Relaxed crystal structures

Ba2FeO4 (P21/c), relaxed in r2SCAN+U:
{"group": "P2_1/n", "cell": {"a": 6.137, "b": 7.672, "c": 10.133, "beta": 93.92}, "sites": [["Ba", "4e", 0.257, 0.3464, 0.5782], ["Ba", "4e", 0.2781, 0.9935, 0.3032], ["Fe", "4e", 0.2422, 0.7782, 0.5836], ["O", "4e", 0.2904, 0.0056, 0.6016], ["O", "4e", -0.0059, 0.7434, 0.6615], ["O", "4e", 0.503, 0.687, 0.6323], ["O", "4e", 0.186, 0.6638, 0.4291]]}

K3FeO4 (Pnma), relaxed in r2SCAN+U:
{"group": "Pnma", "cell": {"a": 7.793, "b": 8.36, "c": 8.517}, "sites": [["K", "8d", 0.05, 0.0275, 0.2814], ["K", "4c", 0.8437, 0.25, 0.9804], ["Fe", "4c", 0.2795, 0.25, 0.0154], ["O", "4c", 0.2989, 0.25, 0.2167], ["O", "4c", 0.4933, 0.25, 0.9644], ["O", "8d", 0.162, 0.0916, 0.947]]}

Na2FeO3 (C2/m), relaxed in r2SCAN+U:
{"group": "C2/m", "cell": {"a": 5.489, "b": 8.912, "c": 5.687, "beta": 111.24}, "sites": [["Na", "2b", 0, 0.5, 0], ["Na", "2c", 0, 0, 0.5], ["Na", "4h", 0, 0.6581, 0.5], ["Fe", "4g", 0, 0.1692, 0], ["O", "4i", 0.1831, 0, 0.201], ["O", "8j", 0.2288, 0.306, 0.2058]]}

Ba2FeO4 (Cmce), relaxed in r2SCAN+U:
{"group": "Cmce", "cell": {"a": 12.991, "b": 5.715, "c": 5.715}, "sites": [["Ba", "8d", 0.3577, 0, 0], ["Fe", "4a", 0, 0, 0], ["O", "8d", 0.147, 0, 0], ["O", "8f", 0, 0.2322, 0.232]]}

Ba3FeO5 (Pnma), relaxed in r2SCAN+U:
{"group": "Pnma", "cell": {"a": 10.442, "b": 8.078, "c": 7.681}, "sites": [["Ba", "4c", 0.0071, 0.25, 0.1609], ["Ba", "8d", 0.2965, 0.0003, 0.0063], ["Fe", "4c", -0.0034, 0.25, 0.7438], ["O", "4c", -0.0158, 0.25, 0.5099], ["O", "4c", 0.1503, 0.25, 0.85], ["O", "8d", 0.9255, 0.0576, 0.8028], ["O", "4c", 0.2621, 0.25, 0.297]]}

Ba2FeZrO6 (Fm-3m), relaxed in r2SCAN+U:
{"group": "Fm-3m", "cell": {"a": 8.154}, "sites": [["Ba", "8c", 0.25, 0.25, 0.25], ["Fe", "4a", 0, 0, 0], ["Zr", "4b", 0.5, 0.5, 0.5], ["O", "24e", 0.2433, 0, 0]]}

K3FeO4 (Pnma), relaxed in r2SCANh:
{"group": "Pnma", "cell": {"a": 7.629, "b": 9.016, "c": 7.76}, "sites": [["K", "8d", 0.0351, 0.0351, 0.2803], ["K", "4c", 0.8289, 0.25, 0.9435], ["Fe", "4c", 0.2732, 0.25, 0.008], ["O", "4c", 0.2859, 0.25, 0.2242], ["O", "4c", 0.4773, 0.25, 0.925], ["O", "8d", 0.1863, 0.0795, 0.9581]]}

Na4FeO4 (C2/c), relaxed in r2SCAN+U:
{"group": "C2/c", "cell": {"a": 9.976, "b": 5.462, "c": 9.789, "beta": 112.14}, "sites": [["Na", "8f", 0.1099, 0.0837, 0.1413], ["Na", "8f", 0.1813, 0.4411, 0.5592], ["Fe", "4e", 0, 0.5785, 0.25], ["O", "8f", 0.0219, 0.2649, 0.9174], ["O", "8f", 0.169, 0.407, 0.303]]}

Na4FeO4 (C2/c), relaxed in r2SCANh:
{"group": "C2/c", "cell": {"a": 9.962, "b": 5.431, "c": 9.759, "beta": 112.33}, "sites": [["Na", "8f", 0.1098, 0.0846, 0.1412], ["Na", "8f", 0.1811, 0.4405, 0.5595], ["Fe", "4e", 0, 0.5793, 0.25], ["O", "8f", 0.0215, 0.2662, 0.9166], ["O", "8f", 0.1683, 0.41, 0.3029]]}

Li3FeO4 (P2/c), relaxed in r2SCANh:
{"group": "P2/c", "cell": {"a": 4.978, "b": 5.679, "c": 4.849, "beta": 110.28}, "sites": [["Li", "2e", 0, 0.6208, 0.25], ["Li", "2f", 0.5, 0.3792, 0.25], ["Li", "2f", 0.5, 0.8704, 0.25], ["Fe", "2e", 0, 0.141, 0.25], ["O", "4g", 0.2154, 0.1078, 0.0087], ["O", "4g", 0.2358, 0.6497, 0.9706]]}

BaFeO4 (Pnma), relaxed in r2SCANh:
{"group": "Pnma", "cell": {"a": 9.093, "b": 5.458, "c": 7.306}, "sites": [["Ba", "4c", 0.1825, 0.25, 0.1558], ["Fe", "4c", 0.0617, 0.25, 0.693], ["O", "4c", 0.8964, 0.25, 0.6126], ["O", "4c", 0.1898, 0.25, 0.5388], ["O", "8d", 0.0841, 0.0089, 0.8231]]}

Cs2FeO4 (Pnma), relaxed in r2SCAN+U:
{"group": "Pnma", "cell": {"a": 8.431, "b": 6.274, "c": 11.107}, "sites": [["Cs", "4c", 0.6662, 0.25, 0.4086], ["Cs", "4c", 0.9847, 0.25, 0.6939], ["Fe", "4c", 0.2377, 0.25, 0.4189], ["O", "4c", 0.0438, 0.25, 0.4108], ["O", "4c", 0.2962, 0.25, 0.5604], ["O", "8d", 0.3086, 0.036, 0.3527]]}

Na2FeO3 (P-1), relaxed in r2SCAN+U:
{"group": "P-1", "cell": {"a": 5.238, "b": 5.23, "c": 5.572, "alpha": 107.91, "beta": 99.89, "gamma": 63.28}, "sites": [["Na", "1e", 0.5, 0.5, 0], ["Na", "1f", 0.5, 0, 0.5], ["Na", "2i", 0.1848, 0.659, 0.5076], ["Fe", "2i", 0.1662, 0.171, 0.0013], ["O", "2i", 0.117, 0.9523, 0.1987], ["O", "2i", 0.4655, 0.2192, 0.2081], ["O", "2i", 0.8565, 0.6056, 0.2065]]}

Na2FeO3 (Cc), relaxed in r2SCAN+U:
{"group": "Cc", "cell": {"a": 9.233, "b": 6.121, "c": 5.219, "beta": 91.55}, "sites": [["Na", "4a", 0.322, 0.1443, 0.26], ["Na", "4a", 0.6419, 0.1197, 0.2677], ["Fe", "4a", -0.0241, 0.0901, 0.3034], ["O", "4a", -0.0174, 0.3652, 0.4097], ["O", "4a", 0.1051, 0.0829, 0.0418], ["O", "4a", 0.8403, 1.0023, 0.036]]}

Na2FeO3 (C2), relaxed in r2SCAN+U:
{"group": "C2", "cell": {"a": 5.291, "b": 9.143, "c": 5.615, "beta": 108.88}, "sites": [["Na", "2a", 0, 0.5, 0], ["Na", "2b", 0, 0.0037, 0.5], ["Na", "2b", 0, 0.6575, 0.5], ["Na", "2b", 0, 0.3417, 0.5], ["Fe", "2a", 0, 0.168, 0], ["Fe", "2a", 0, 0.8331, 0], ["O", "4c", 0.1935, 0.0086, 0.2033], ["O", "4c", 0.243, 0.3072, 0.2044], ["O", "4c", 0.7715, 0.1842, 0.1996]]}
